Relaxed structures from a DFT study of the reaction H(g) + H* → H2(g) (abstraction by a radical) at a surface Si atom that is rebonded to a step on H-covered Si(001)-2×1 with rebonded SB steps

They can include metastable forms and reference structures, such as a clean host or a free molecule. Learned potentials proposed many of the starting structures, and made any amorphous part.

A slab (H92Si204), relaxed in r2SCAN+rVV10 with the first 128 atoms held:
296
Lattice="15.3748 0 0 0 30.7495 0 0 0 27.5" pbc="T T F"
H 1.922 0.789 6
H 5.766 0.789 6
H 9.609 0.789 6
H 13.453 0.789 6
H 1.922 3.055 6
H 5.766 3.055 6
H 9.609 3.055 6
H 13.453 3.055 6
H 1.922 4.633 6
H 5.766 4.633 6
H 9.609 4.633 6
H 13.453 4.633 6
H 1.922 6.899 6
H 5.766 6.899 6
H 9.609 6.899 6
H 13.453 6.899 6
H 1.922 8.476 6
H 5.766 8.476 6
H 9.609 8.476 6
H 13.453 8.476 6
H 1.922 10.742 6
H 5.766 10.742 6
H 9.609 10.742 6
H 13.453 10.742 6
H 1.922 12.32 6
H 5.766 12.32 6
H 9.609 12.32 6
H 13.453 12.32 6
H 1.922 14.586 6
H 5.766 14.586 6
H 9.609 14.586 6
H 13.453 14.586 6
H 1.922 16.164 6
H 5.766 16.164 6
H 9.609 16.164 6
H 13.453 16.164 6
H 1.922 18.43 6
H 5.766 18.43 6
H 9.609 18.43 6
H 13.453 18.43 6
H 1.922 20.007 6
H 5.766 20.007 6
H 9.609 20.007 6
H 13.453 20.007 6
H 1.922 22.273 6
H 5.766 22.273 6
H 9.609 22.273 6
H 13.453 22.273 6
H 1.922 23.851 6
H 5.766 23.851 6
H 9.609 23.851 6
H 13.453 23.851 6
H 1.922 26.117 6
H 5.766 26.117 6
H 9.609 26.117 6
H 13.453 26.117 6
H 1.922 27.695 6
H 5.766 27.695 6
H 9.609 27.695 6
H 13.453 27.695 6
H 1.922 29.961 6
H 5.766 29.961 6
H 9.609 29.961 6
H 13.453 29.961 6
Si 1.922 1.922 6.968
Si 5.766 1.922 6.968
Si 9.609 1.922 6.968
Si 13.453 1.922 6.968
Si 1.922 5.766 6.968
Si 5.766 5.766 6.968
Si 9.609 5.766 6.968
Si 13.453 5.766 6.968
Si 1.922 9.609 6.968
Si 5.766 9.609 6.968
Si 9.609 9.609 6.968
Si 13.453 9.609 6.968
Si 1.922 13.453 6.968
Si 5.766 13.453 6.968
Si 9.609 13.453 6.968
Si 13.453 13.453 6.968
Si 1.922 17.297 6.968
Si 5.766 17.297 6.968
Si 9.609 17.297 6.968
Si 13.453 17.297 6.968
Si 1.922 21.14 6.968
Si 5.766 21.14 6.968
Si 9.609 21.14 6.968
Si 13.453 21.14 6.968
Si 1.922 24.984 6.968
Si 5.766 24.984 6.968
Si 9.609 24.984 6.968
Si 13.453 24.984 6.968
Si 1.922 28.828 6.968
Si 5.766 28.828 6.968
Si 9.609 28.828 6.968
Si 13.453 28.828 6.968
Si 0 1.922 8.327
Si 3.844 1.922 8.327
Si 7.687 1.922 8.327
Si 11.531 1.922 8.327
Si 0 5.766 8.327
Si 3.844 5.766 8.327
Si 7.687 5.766 8.327
Si 11.531 5.766 8.327
Si 0 9.609 8.327
Si 3.844 9.609 8.327
Si 7.687 9.609 8.327
Si 11.531 9.609 8.327
Si 0 13.453 8.327
Si 3.844 13.453 8.327
Si 7.687 13.453 8.327
Si 11.531 13.453 8.327
Si 0 17.297 8.327
Si 3.844 17.297 8.327
Si 7.687 17.297 8.327
Si 11.531 17.297 8.327
Si 0 21.14 8.327
Si 3.844 21.14 8.327
Si 7.687 21.14 8.327
Si 11.531 21.14 8.327
Si 0 24.984 8.327
Si 3.844 24.984 8.327
Si 7.687 24.984 8.327
Si 11.531 24.984 8.327
Si 0 28.828 8.327
Si 3.844 28.828 8.327
Si 7.687 28.828 8.327
Si 11.531 28.828 8.327
Si 0 3.844 9.63
Si 3.844 3.844 9.63
Si 7.688 3.844 9.63
Si 11.531 3.844 9.63
Si 3.863 11.526 9.616
Si 7.668 11.526 9.616
Si 11.551 11.526 9.616
Si 15.355 11.526 9.616
Si 3.863 26.911 9.616
Si 7.668 26.911 9.616
Si 11.551 26.911 9.616
Si 15.355 26.911 9.616
Si 3.869 15.38 9.669
Si 7.662 15.38 9.669
Si 11.556 15.38 9.669
Si 15.35 15.38 9.669
Si 3.877 19.218 9.711
Si 7.654 19.218 9.711
Si 11.564 19.218 9.711
Si 15.342 19.218 9.711
Si 3.869 23.056 9.669
Si 7.662 23.057 9.669
Si 11.556 23.056 9.669
Si 15.35 23.056 9.669
Si 3.846 7.718 9.794
Si 7.685 7.718 9.794
Si 11.533 7.718 9.794
Si 15.373 7.718 9.794
Si 3.846 30.719 9.794
Si 7.685 30.719 9.794
Si 11.533 30.719 9.794
Si 15.373 30.719 9.795
Si 1.922 3.844 10.944
Si 5.766 3.844 10.944
Si 9.609 3.844 10.944
Si 13.453 3.844 10.944
Si 1.922 11.497 10.869
Si 9.609 11.497 10.869
Si 1.922 26.94 10.869
Si 9.609 26.94 10.869
Si 5.766 11.58 10.958
Si 13.453 11.58 10.958
Si 1.922 15.381 10.953
Si 9.609 15.381 10.953
Si 1.922 19.218 11.006
Si 9.609 19.218 11.006
Si 1.922 23.056 10.953
Si 9.609 23.056 10.953
Si 5.766 26.857 10.958
Si 13.453 26.857 10.958
Si 5.766 15.428 11.073
Si 13.453 15.428 11.073
Si 5.765 23.009 11.073
Si 13.453 23.009 11.073
Si 1.922 7.758 11.234
Si 5.766 7.778 11.245
Si 9.609 7.758 11.234
Si 13.453 7.778 11.245
Si 5.765 19.218 11.174
Si 13.453 19.218 11.174
Si 1.922 30.679 11.234
Si 5.766 30.659 11.245
Si 9.609 30.679 11.234
Si 13.453 30.659 11.245
Si 1.922 13.394 12.161
Si 9.609 13.394 12.161
Si 1.922 25.043 12.161
Si 9.609 25.043 12.161
Si 5.765 13.47 12.338
Si 13.453 13.47 12.338
Si 1.922 17.269 12.304
Si 9.609 17.269 12.304
Si 1.922 21.168 12.304
Si 9.609 21.168 12.304
Si 5.766 24.967 12.338
Si 13.453 24.966 12.338
Si 1.922 2.01 12.428
Si 5.766 2.003 12.426
Si 9.609 2.01 12.428
Si 13.453 2.003 12.426
Si 1.922 5.678 12.428
Si 5.766 5.684 12.426
Si 9.609 5.678 12.428
Si 13.453 5.684 12.426
Si 1.922 9.849 12.525
Si 9.609 9.849 12.525
Si 1.922 28.588 12.525
Si 9.609 28.588 12.525
Si 5.766 9.879 12.559
Si 13.453 9.879 12.559
Si 5.766 17.272 12.556
Si 13.453 17.272 12.556
Si 5.766 21.164 12.556
Si 13.453 21.164 12.556
Si 5.766 28.558 12.559
Si 13.453 28.557 12.559
Si -0.002 2.638 13.641
Si 3.845 2.638 13.641
Si 7.686 2.638 13.641
Si 11.533 2.638 13.641
Si 3.845 5.049 13.641
Si 7.686 5.049 13.641
Si 11.533 5.049 13.641
Si 15.373 5.049 13.641
Si 0.062 13.134 13.567
Si 3.781 13.134 13.567
Si 7.75 13.134 13.567
Si 11.469 13.134 13.567
Si 0.062 25.303 13.567
Si 3.781 25.303 13.567
Si 7.75 25.303 13.567
Si 11.469 25.303 13.567
Si 0.024 10.635 13.736
Si 3.82 10.635 13.736
Si 7.711 10.635 13.736
Si 11.507 10.635 13.736
Si 0.024 27.802 13.736
Si 3.82 27.802 13.736
Si 7.711 27.802 13.736
Si 11.507 27.802 13.736
Si 0.116 17.181 13.804
Si 3.728 17.181 13.803
Si 7.803 17.181 13.804
Si 11.416 17.181 13.803
Si 0.116 21.256 13.804
Si 3.728 21.256 13.804
Si 7.803 21.256 13.803
Si 11.415 21.256 13.803
Si 0.712 15.067 14.9
Si 3.132 15.067 14.9
Si 8.399 15.067 14.9
Si 10.82 15.067 14.9
Si 0.712 23.37 14.9
Si 3.132 23.37 14.9
Si 8.399 23.369 14.9
Si 10.819 23.369 14.9
H -0.001 2.112 15.039
H 3.845 2.112 15.039
H 7.686 2.112 15.039
H 11.532 2.112 15.039
H -0.001 5.575 15.039
H 3.844 5.575 15.039
H 7.687 5.575 15.039
H 11.532 5.575 15.039
Si 0.715 19.218 14.98
Si 3.129 19.218 14.98
Si 8.402 19.219 14.98
Si 10.817 19.218 14.98
H 0.04 10.144 15.146
H 3.804 10.144 15.146
H 7.727 10.144 15.146
H 11.491 10.143 15.146
H 0.039 28.293 15.146
H 3.804 28.293 15.146
H 7.727 28.293 15.146
H 11.492 28.293 15.146
H 0.227 15.068 16.313
H 3.617 15.068 16.313
H 7.915 15.068 16.313
H 11.304 15.068 16.313
H 0.227 23.369 16.313
H 3.617 23.369 16.313
H 7.914 23.369 16.313
H 11.304 23.369 16.313
H 0.221 19.218 16.39
H 3.623 19.218 16.39
H 7.908 19.218 16.39
H 11.31 19.218 16.39

A slab (H93Si204, net moment 1 μB), relaxed in r2SCAN+rVV10 with the first 128 atoms held:
297
Lattice="15.3748 0 0 0 30.7495 0 0 0 27.5" pbc="T T F"
H 1.922 0.789 6
H 5.766 0.789 6
H 9.609 0.789 6
H 13.453 0.789 6
H 1.922 3.055 6
H 5.766 3.055 6
H 9.609 3.055 6
H 13.453 3.055 6
H 1.922 4.633 6
H 5.766 4.633 6
H 9.609 4.633 6
H 13.453 4.633 6
H 1.922 6.899 6
H 5.766 6.899 6
H 9.609 6.899 6
H 13.453 6.899 6
H 1.922 8.476 6
H 5.766 8.476 6
H 9.609 8.476 6
H 13.453 8.476 6
H 1.922 10.742 6
H 5.766 10.742 6
H 9.609 10.742 6
H 13.453 10.742 6
H 1.922 12.32 6
H 5.766 12.32 6
H 9.609 12.32 6
H 13.453 12.32 6
H 1.922 14.586 6
H 5.766 14.586 6
H 9.609 14.586 6
H 13.453 14.586 6
H 1.922 16.164 6
H 5.766 16.164 6
H 9.609 16.164 6
H 13.453 16.164 6
H 1.922 18.43 6
H 5.766 18.43 6
H 9.609 18.43 6
H 13.453 18.43 6
H 1.922 20.007 6
H 5.766 20.007 6
H 9.609 20.007 6
H 13.453 20.007 6
H 1.922 22.273 6
H 5.766 22.273 6
H 9.609 22.273 6
H 13.453 22.273 6
H 1.922 23.851 6
H 5.766 23.851 6
H 9.609 23.851 6
H 13.453 23.851 6
H 1.922 26.117 6
H 5.766 26.117 6
H 9.609 26.117 6
H 13.453 26.117 6
H 1.922 27.695 6
H 5.766 27.695 6
H 9.609 27.695 6
H 13.453 27.695 6
H 1.922 29.961 6
H 5.766 29.961 6
H 9.609 29.961 6
H 13.453 29.961 6
Si 1.922 1.922 6.968
Si 5.766 1.922 6.968
Si 9.609 1.922 6.968
Si 13.453 1.922 6.968
Si 1.922 5.766 6.968
Si 5.766 5.766 6.968
Si 9.609 5.766 6.968
Si 13.453 5.766 6.968
Si 1.922 9.609 6.968
Si 5.766 9.609 6.968
Si 9.609 9.609 6.968
Si 13.453 9.609 6.968
Si 1.922 13.453 6.968
Si 5.766 13.453 6.968
Si 9.609 13.453 6.968
Si 13.453 13.453 6.968
Si 1.922 17.297 6.968
Si 5.766 17.297 6.968
Si 9.609 17.297 6.968
Si 13.453 17.297 6.968
Si 1.922 21.14 6.968
Si 5.766 21.14 6.968
Si 9.609 21.14 6.968
Si 13.453 21.14 6.968
Si 1.922 24.984 6.968
Si 5.766 24.984 6.968
Si 9.609 24.984 6.968
Si 13.453 24.984 6.968
Si 1.922 28.828 6.968
Si 5.766 28.828 6.968
Si 9.609 28.828 6.968
Si 13.453 28.828 6.968
Si 0 1.922 8.327
Si 3.844 1.922 8.327
Si 7.687 1.922 8.327
Si 11.531 1.922 8.327
Si 0 5.766 8.327
Si 3.844 5.766 8.327
Si 7.687 5.766 8.327
Si 11.531 5.766 8.327
Si 0 9.609 8.327
Si 3.844 9.609 8.327
Si 7.687 9.609 8.327
Si 11.531 9.609 8.327
Si 0 13.453 8.327
Si 3.844 13.453 8.327
Si 7.687 13.453 8.327
Si 11.531 13.453 8.327
Si 0 17.297 8.327
Si 3.844 17.297 8.327
Si 7.687 17.297 8.327
Si 11.531 17.297 8.327
Si 0 21.14 8.327
Si 3.844 21.14 8.327
Si 7.687 21.14 8.327
Si 11.531 21.14 8.327
Si 0 24.984 8.327
Si 3.844 24.984 8.327
Si 7.687 24.984 8.327
Si 11.531 24.984 8.327
Si 0 28.828 8.327
Si 3.844 28.828 8.327
Si 7.687 28.828 8.327
Si 11.531 28.828 8.327
Si 0 3.844 9.63
Si 3.844 3.844 9.63
Si 7.688 3.844 9.63
Si 11.531 3.844 9.63
Si 3.864 11.526 9.616
Si 7.668 11.526 9.616
Si 11.551 11.526 9.615
Si 15.356 11.526 9.616
Si 3.863 26.911 9.616
Si 7.668 26.91 9.616
Si 11.55 26.911 9.616
Si 15.355 26.911 9.616
Si 3.869 15.38 9.669
Si 7.663 15.38 9.669
Si 11.556 15.381 9.669
Si 15.35 15.38 9.669
Si 3.876 19.219 9.71
Si 7.654 19.218 9.711
Si 11.564 19.218 9.711
Si 15.342 19.218 9.711
Si 3.868 23.057 9.669
Si 7.662 23.056 9.669
Si 11.556 23.057 9.668
Si 15.35 23.057 9.669
Si 3.846 7.718 9.795
Si 7.685 7.718 9.794
Si 11.533 7.718 9.794
Si 15.373 7.718 9.795
Si 3.846 30.719 9.795
Si 7.685 30.719 9.795
Si 11.533 30.719 9.794
Si 15.373 30.719 9.795
Si 1.922 3.844 10.944
Si 5.766 3.844 10.944
Si 9.609 3.844 10.944
Si 13.453 3.844 10.944
Si 1.922 11.498 10.869
Si 9.609 11.497 10.869
Si 1.922 26.94 10.869
Si 9.609 26.94 10.869
Si 5.766 11.58 10.958
Si 13.453 11.58 10.958
Si 1.922 15.381 10.953
Si 9.609 15.381 10.953
Si 1.922 19.218 11.006
Si 9.609 19.219 11.006
Si 1.922 23.056 10.953
Si 9.609 23.056 10.953
Si 5.765 26.858 10.958
Si 13.453 26.857 10.958
Si 5.765 15.428 11.073
Si 13.453 15.428 11.072
Si 5.765 23.009 11.073
Si 13.453 23.009 11.073
Si 1.922 7.758 11.234
Si 5.766 7.778 11.245
Si 9.609 7.758 11.234
Si 13.453 7.777 11.245
Si 5.765 19.219 11.174
Si 13.453 19.219 11.174
Si 1.922 30.679 11.234
Si 5.766 30.659 11.245
Si 9.609 30.679 11.234
Si 13.453 30.659 11.245
Si 1.922 13.394 12.161
Si 9.609 13.394 12.161
Si 1.922 25.043 12.161
Si 9.609 25.043 12.161
Si 5.766 13.47 12.338
Si 13.453 13.471 12.338
Si 1.922 17.269 12.304
Si 9.609 17.269 12.304
Si 1.922 21.168 12.304
Si 9.609 21.168 12.304
Si 5.765 24.967 12.338
Si 13.453 24.966 12.338
Si 1.922 2.01 12.428
Si 5.766 2.004 12.426
Si 9.609 2.01 12.428
Si 13.453 2.003 12.426
Si 1.922 5.678 12.428
Si 5.765 5.684 12.426
Si 9.609 5.678 12.428
Si 13.453 5.684 12.426
Si 1.922 9.849 12.525
Si 9.609 9.849 12.525
Si 1.922 28.588 12.525
Si 9.609 28.588 12.526
Si 5.766 9.879 12.56
Si 13.453 9.879 12.559
Si 5.765 17.273 12.555
Si 13.453 17.273 12.555
Si 5.765 21.165 12.555
Si 13.453 21.165 12.555
Si 5.765 28.558 12.56
Si 13.453 28.557 12.559
Si -0.001 2.638 13.642
Si 3.845 2.639 13.641
Si 7.686 2.638 13.642
Si 11.532 2.639 13.641
Si -0.001 5.049 13.641
Si 3.845 5.05 13.641
Si 7.686 5.05 13.641
Si 11.532 5.05 13.642
Si 0.062 13.134 13.567
Si 3.782 13.134 13.568
Si 7.75 13.134 13.567
Si 11.469 13.134 13.567
Si 0.062 25.303 13.567
Si 3.781 25.304 13.567
Si 7.749 25.303 13.567
Si 11.469 25.304 13.567
Si 0.024 10.635 13.736
Si 3.82 10.635 13.736
Si 7.712 10.635 13.737
Si 11.507 10.635 13.735
Si 0.024 27.802 13.736
Si 3.82 27.802 13.737
Si 7.711 27.802 13.737
Si 11.507 27.802 13.736
Si 0.115 17.181 13.803
Si 3.728 17.181 13.803
Si 7.802 17.181 13.803
Si 11.416 17.181 13.803
Si 0.115 21.256 13.803
Si 3.728 21.256 13.804
Si 7.802 21.256 13.803
Si 11.416 21.257 13.803
Si 0.712 15.068 14.9
Si 3.132 15.068 14.9
Si 8.398 15.068 14.9
Si 10.819 15.068 14.9
Si 0.711 23.369 14.9
Si 3.131 23.37 14.9
Si 8.398 23.369 14.9
Si 10.819 23.37 14.9
H 0 2.113 15.04
H 3.844 2.113 15.039
H 7.686 2.112 15.039
H 11.531 2.114 15.039
H 0 5.576 15.039
H 3.844 5.576 15.039
H 7.687 5.576 15.039
H 11.531 5.575 15.039
Si 0.714 19.218 14.98
Si 3.128 19.218 14.98
Si 8.401 19.219 14.979
Si 10.816 19.219 14.979
H 0.04 10.144 15.146
H 3.804 10.143 15.145
H 7.728 10.144 15.146
H 11.491 10.143 15.145
H 0.039 28.294 15.145
H 3.803 28.294 15.146
H 7.726 28.294 15.146
H 11.491 28.293 15.146
H 0.227 15.068 16.313
H 3.616 15.068 16.313
H 7.914 15.068 16.313
H 11.302 15.068 16.313
H 0.227 23.368 16.313
H 3.615 23.37 16.313
H 7.913 23.369 16.313
H 11.303 23.37 16.313
H 0.221 19.218 16.39
H 3.622 19.218 16.39
H 7.907 19.219 16.389
H 11.309 19.22 16.389
H 7.651 10.077 19.717

A slab (H91Si204, net moment 1 μB), relaxed in r2SCAN+rVV10 with the first 128 atoms held:
295
Lattice="15.3748 0 0 0 30.7495 0 0 0 27.5" pbc="T T F"
H 1.922 0.789 6
H 5.766 0.789 6
H 9.609 0.789 6
H 13.453 0.789 6
H 1.922 3.055 6
H 5.766 3.055 6
H 9.609 3.055 6
H 13.453 3.055 6
H 1.922 4.633 6
H 5.766 4.633 6
H 9.609 4.633 6
H 13.453 4.633 6
H 1.922 6.899 6
H 5.766 6.899 6
H 9.609 6.899 6
H 13.453 6.899 6
H 1.922 8.476 6
H 5.766 8.476 6
H 9.609 8.476 6
H 13.453 8.476 6
H 1.922 10.742 6
H 5.766 10.742 6
H 9.609 10.742 6
H 13.453 10.742 6
H 1.922 12.32 6
H 5.766 12.32 6
H 9.609 12.32 6
H 13.453 12.32 6
H 1.922 14.586 6
H 5.766 14.586 6
H 9.609 14.586 6
H 13.453 14.586 6
H 1.922 16.164 6
H 5.766 16.164 6
H 9.609 16.164 6
H 13.453 16.164 6
H 1.922 18.43 6
H 5.766 18.43 6
H 9.609 18.43 6
H 13.453 18.43 6
H 1.922 20.007 6
H 5.766 20.007 6
H 9.609 20.007 6
H 13.453 20.007 6
H 1.922 22.273 6
H 5.766 22.273 6
H 9.609 22.273 6
H 13.453 22.273 6
H 1.922 23.851 6
H 5.766 23.851 6
H 9.609 23.851 6
H 13.453 23.851 6
H 1.922 26.117 6
H 5.766 26.117 6
H 9.609 26.117 6
H 13.453 26.117 6
H 1.922 27.695 6
H 5.766 27.695 6
H 9.609 27.695 6
H 13.453 27.695 6
H 1.922 29.961 6
H 5.766 29.961 6
H 9.609 29.961 6
H 13.453 29.961 6
Si 1.922 1.922 6.968
Si 5.766 1.922 6.968
Si 9.609 1.922 6.968
Si 13.453 1.922 6.968
Si 1.922 5.766 6.968
Si 5.766 5.766 6.968
Si 9.609 5.766 6.968
Si 13.453 5.766 6.968
Si 1.922 9.609 6.968
Si 5.766 9.609 6.968
Si 9.609 9.609 6.968
Si 13.453 9.609 6.968
Si 1.922 13.453 6.968
Si 5.766 13.453 6.968
Si 9.609 13.453 6.968
Si 13.453 13.453 6.968
Si 1.922 17.297 6.968
Si 5.766 17.297 6.968
Si 9.609 17.297 6.968
Si 13.453 17.297 6.968
Si 1.922 21.14 6.968
Si 5.766 21.14 6.968
Si 9.609 21.14 6.968
Si 13.453 21.14 6.968
Si 1.922 24.984 6.968
Si 5.766 24.984 6.968
Si 9.609 24.984 6.968
Si 13.453 24.984 6.968
Si 1.922 28.828 6.968
Si 5.766 28.828 6.968
Si 9.609 28.828 6.968
Si 13.453 28.828 6.968
Si 0 1.922 8.327
Si 3.844 1.922 8.327
Si 7.687 1.922 8.327
Si 11.531 1.922 8.327
Si 0 5.766 8.327
Si 3.844 5.766 8.327
Si 7.687 5.766 8.327
Si 11.531 5.766 8.327
Si 0 9.609 8.327
Si 3.844 9.609 8.327
Si 7.687 9.609 8.327
Si 11.531 9.609 8.327
Si 0 13.453 8.327
Si 3.844 13.453 8.327
Si 7.687 13.453 8.327
Si 11.531 13.453 8.327
Si 0 17.297 8.327
Si 3.844 17.297 8.327
Si 7.687 17.297 8.327
Si 11.531 17.297 8.327
Si 0 21.14 8.327
Si 3.844 21.14 8.327
Si 7.687 21.14 8.327
Si 11.531 21.14 8.327
Si 0 24.984 8.327
Si 3.844 24.984 8.327
Si 7.687 24.984 8.327
Si 11.531 24.984 8.327
Si 0 28.828 8.327
Si 3.844 28.828 8.327
Si 7.687 28.828 8.327
Si 11.531 28.828 8.327
Si 0 3.844 9.63
Si 3.844 3.844 9.63
Si 7.688 3.843 9.63
Si 11.531 3.844 9.63
Si 3.863 11.526 9.616
Si 7.668 11.525 9.619
Si 11.552 11.526 9.616
Si 15.355 11.526 9.615
Si 3.863 26.911 9.616
Si 7.668 26.911 9.615
Si 11.551 26.911 9.616
Si 15.355 26.911 9.616
Si 3.868 15.381 9.668
Si 7.663 15.38 9.669
Si 11.557 15.381 9.668
Si 15.35 15.38 9.669
Si 3.876 19.218 9.711
Si 7.654 19.218 9.711
Si 11.564 19.219 9.71
Si 15.342 19.218 9.711
Si 3.868 23.057 9.669
Si 7.662 23.057 9.669
Si 11.556 23.057 9.669
Si 15.35 23.057 9.669
Si 3.844 7.718 9.794
Si 7.685 7.718 9.794
Si 11.534 7.718 9.794
Si 15.372 7.718 9.794
Si 3.846 30.719 9.795
Si 7.686 30.719 9.794
Si 11.533 30.719 9.794
Si 15.373 30.719 9.795
Si 1.922 3.844 10.944
Si 5.766 3.843 10.944
Si 9.609 3.843 10.944
Si 13.453 3.843 10.944
Si 1.921 11.498 10.868
Si 9.609 11.496 10.872
Si 1.922 26.94 10.869
Si 9.609 26.94 10.869
Si 5.767 11.579 10.962
Si 13.453 11.58 10.957
Si 1.922 15.381 10.953
Si 9.611 15.383 10.952
Si 1.922 19.219 11.006
Si 9.61 19.22 11.006
Si 1.922 23.056 10.953
Si 9.609 23.056 10.952
Si 5.766 26.857 10.958
Si 13.453 26.857 10.958
Si 5.764 15.43 11.072
Si 13.453 15.428 11.073
Si 5.766 23.009 11.073
Si 13.453 23.009 11.073
Si 1.921 7.758 11.234
Si 5.765 7.774 11.243
Si 9.609 7.755 11.233
Si 13.453 7.777 11.245
Si 5.765 19.219 11.174
Si 13.453 19.219 11.174
Si 1.922 30.679 11.234
Si 5.766 30.659 11.245
Si 9.61 30.679 11.234
Si 13.453 30.659 11.245
Si 1.921 13.394 12.161
Si 9.616 13.396 12.16
Si 1.922 25.043 12.161
Si 9.61 25.043 12.161
Si 5.758 13.473 12.338
Si 13.453 13.471 12.338
Si 1.922 17.269 12.304
Si 9.611 17.271 12.304
Si 1.922 21.168 12.304
Si 9.61 21.169 12.304
Si 5.766 24.967 12.338
Si 13.453 24.966 12.338
Si 1.922 2.009 12.429
Si 5.765 2.003 12.426
Si 9.61 2.009 12.428
Si 13.453 2.003 12.426
Si 1.922 5.678 12.428
Si 5.765 5.682 12.426
Si 9.609 5.676 12.428
Si 13.453 5.684 12.426
Si 1.92 9.849 12.524
Si 9.611 9.841 12.527
Si 1.922 28.588 12.525
Si 9.609 28.588 12.525
Si 5.76 9.87 12.561
Si 13.454 9.88 12.558
Si 5.765 17.273 12.556
Si 13.453 17.273 12.555
Si 5.765 21.165 12.556
Si 13.453 21.165 12.556
Si 5.765 28.558 12.559
Si 13.453 28.557 12.559
Si -0.001 2.638 13.642
Si 3.845 2.638 13.641
Si 7.686 2.638 13.641
Si 11.533 2.638 13.641
Si 3.845 5.049 13.642
Si 7.686 5.049 13.642
Si 11.532 5.049 13.642
Si 15.373 5.049 13.641
Si 0.062 13.134 13.567
Si 3.778 13.132 13.57
Si 11.471 13.134 13.57
Si 7.75 13.152 13.559
Si 0.063 25.303 13.567
Si 3.782 25.303 13.567
Si 7.75 25.304 13.566
Si 11.469 25.303 13.567
Si 0.023 10.636 13.736
Si 3.816 10.632 13.738
Si 11.509 10.634 13.736
Si 7.709 10.656 13.694
Si 0.024 27.802 13.736
Si 3.82 27.802 13.736
Si 7.711 27.802 13.736
Si 11.508 27.802 13.736
Si 0.116 17.181 13.804
Si 3.728 17.181 13.804
Si 7.804 17.185 13.803
Si 11.417 17.182 13.803
Si 0.116 21.257 13.804
Si 3.729 21.256 13.804
Si 7.803 21.258 13.803
Si 11.416 21.257 13.804
Si 0.711 15.068 14.9
Si 3.131 15.068 14.901
Si 8.401 15.074 14.902
Si 10.821 15.069 14.901
Si 0.712 23.37 14.9
Si 3.133 23.37 14.901
Si 8.4 23.371 14.9
Si 10.82 23.37 14.901
H 0 2.113 15.04
H 3.845 2.112 15.039
H 7.686 2.111 15.039
H 11.531 2.112 15.038
H 0 5.575 15.039
H 3.844 5.576 15.039
H 7.686 5.575 15.039
H 11.532 5.575 15.039
Si 0.714 19.219 14.981
Si 3.129 19.219 14.98
Si 8.403 19.221 14.981
Si 10.817 19.22 14.981
H 0.04 10.144 15.145
H 3.798 10.141 15.147
H 11.496 10.142 15.145
H 0.039 28.293 15.146
H 3.804 28.294 15.145
H 7.727 28.294 15.146
H 11.492 28.293 15.146
H 0.226 15.068 16.313
H 3.615 15.068 16.314
H 7.914 15.072 16.314
H 11.304 15.07 16.315
H 0.228 23.369 16.314
H 3.617 23.369 16.314
H 7.915 23.37 16.314
H 11.304 23.37 16.314
H 0.221 19.219 16.391
H 3.621 19.218 16.391
H 7.909 19.221 16.39
H 11.311 19.22 16.391
